Relaxed surfaces of HgSnRb2 (Cmcm)

Miller indices refer to the conventional cell with roughly a = 11.2 Å, b = 8.3 Å, c = 6.9 Å. A slab's termination, or an adsorbate's site, needn't be the most stable one. Unless it was free, the lattice is the bulk crystal's, which may come from another functional.

A (100) slab (6 Hg, 12 Rb and 6 Sn atoms), relaxed in r2SCAN:
24
Lattice="6.9592 0 0 0 8.4402 0 0 0 31.1329" pbc="T T F"
Rb 1.74 2.582 7.996
Rb 5.219 5.858 7.996
Sn 5.219 2.171 9.825
Sn 1.74 6.269 9.825
Hg 0 0 9.95
Hg 3.48 0 9.95
Rb 1.74 2.945 11.824
Rb 5.219 5.495 11.824
Rb 5.219 1.316 13.633
Rb 1.74 7.124 13.633
Sn 1.74 2.06 15.566
Hg 0 4.22 15.566
Hg 3.48 4.22 15.566
Sn 5.219 6.38 15.566
Rb 5.219 1.316 17.5
Rb 1.74 7.124 17.5
Rb 1.74 2.945 19.309
Rb 5.219 5.495 19.309
Hg 0 0 21.183
Hg 3.48 0 21.183
Sn 5.219 2.171 21.308
Sn 1.74 6.269 21.308
Rb 1.74 2.582 23.137
Rb 5.219 5.858 23.137

A (110) slab (4 Hg, 8 Rb and 4 Sn atoms), relaxed in r2SCAN:
16
Lattice="6.9592 0 0 0 7.089 0 0 0 29.3086" pbc="T T F"
Rb 5.219 0.24 8.397
Sn 5.219 3.647 9.701
Rb 1.74 5.041 10.013
Hg 3.491 2.147 11.284
Hg 6.948 2.147 11.284
Rb 5.219 6.011 12.595
Sn 1.74 0.706 12.88
Rb 1.74 4.235 14.493
Rb 5.219 1.958 14.816
Sn 5.219 5.488 16.428
Rb 1.74 0.182 16.713
Hg 0.012 4.046 18.025
Hg 3.468 4.046 18.025
Rb 5.219 1.153 19.296
Sn 1.74 2.547 19.608
Rb 1.74 5.954 20.911

A (310) slab (8 Hg, 16 Rb and 8 Sn atoms), relaxed in r2SCAN:
32
Lattice="6.9592 0 0 0 13.8826 0 0 0 32.1661" pbc="T T F"
Rb 1.74 11.048 8.288
Sn 5.219 12.575 9.904
Rb 5.219 7.697 10.411
Rb 1.74 0.355 11.276
Hg 3.55 10.83 11.252
Hg 6.889 10.83 11.252
Rb 1.74 4.99 11.572
Sn 1.74 8.805 11.862
Sn 5.219 5.147 13.377
Rb 5.219 13.744 13.623
Rb 5.219 8.977 14.065
Hg 3.489 3.189 14.313
Hg 6.95 3.189 14.313
Rb 1.74 11.256 14.884
Rb 1.74 6.627 14.997
Sn 1.74 1.18 15.104
Sn 5.219 11.33 17.062
Rb 5.219 5.884 17.169
Rb 5.219 1.255 17.282
Hg 0.01 9.322 17.853
Hg 3.47 9.322 17.853
Rb 1.74 3.534 18.102
Rb 1.74 12.649 18.543
Sn 1.74 7.363 18.789
Sn 5.219 3.706 20.304
Rb 5.219 7.521 20.594
Hg 0.071 1.681 20.914
Hg 3.409 1.681 20.914
Rb 5.219 12.156 20.89
Rb 1.74 4.814 21.755
Sn 1.74 13.819 22.262
Rb 5.219 1.463 23.879

A (311) slab (16 Hg, 32 Rb and 16 Sn atoms), relaxed in r2SCAN:
64
Lattice="10.9393 0 0 -2.3425 19.7294 0 0 0 28.3014" pbc="T T F"
Hg 0.06 0.448 8.637
Rb 6.622 5.336 9.006
Rb 1.806 10.911 9.017
Rb 5.224 15.165 9.07
Rb 3.382 1.402 9.199
Rb 0.045 4.161 9.527
Rb 6.625 10.255 9.535
Rb 7.678 0.444 9.67
Sn 3.866 7.748 9.658
Sn 9.366 7.759 9.727
Rb -1.177 14.162 9.692
Sn 2.58 17.712 9.731
Sn 8.043 17.511 9.789
Hg 1.105 7.686 9.876
Hg -0.17 17.691 9.864
Hg 3.34 5.512 11.156
Hg 2.056 15.461 11.211
Hg 4.278 13.101 12.323
Sn 7.04 13.077 12.317
Rb 0.064 0.47 12.374
Hg 5.448 3.233 12.416
Sn 8.207 3.21 12.395
Rb -1.11 10.243 12.396
Sn 1.501 13.02 12.37
Sn 2.673 3.217 12.542
Rb 6.666 7.064 12.463
Rb 5.425 16.982 12.506
Rb 3.174 9.524 12.868
Rb -0.087 6.062 13.025
Rb 1.952 19.396 12.991
Rb -1.299 16.065 13.108
Hg 6.512 10.978 14.134
Hg 7.683 1.081 14.167
Rb 2.212 15.723 15.193
Rb 3.343 5.997 15.277
Rb -1.038 12.392 15.31
Rb 0.082 2.534 15.433
Rb 7.529 4.995 15.838
Sn 0.583 8.842 15.76
Rb 6.428 14.806 15.796
Rb 4.366 1.816 15.905
Sn 5.989 8.849 15.907
Hg 8.748 8.826 15.886
Rb 3.192 11.588 15.928
Sn -0.588 18.768 15.931
Sn 4.813 18.711 15.984
Hg 7.575 18.687 15.979
Hg -0.084 6.546 17.146
Hg -1.143 16.327 17.091
Hg 2.151 4.373 18.426
Hg 1.084 14.097 18.437
Sn 3.81 14.277 18.512
Sn 4.83 4.299 18.574
Sn 10.329 4.311 18.644
Rb 6.518 11.615 18.632
Sn -1.667 14.076 18.57
Rb 2.09 17.627 18.61
Rb 7.57 1.803 18.767
Rb 3.211 7.897 18.774
Rb -0.126 10.657 19.102
Rb 6.629 16.623 19.231
Rb 1.45 1.147 19.284
Rb 7.573 6.723 19.296
Hg 3.196 11.61 19.665
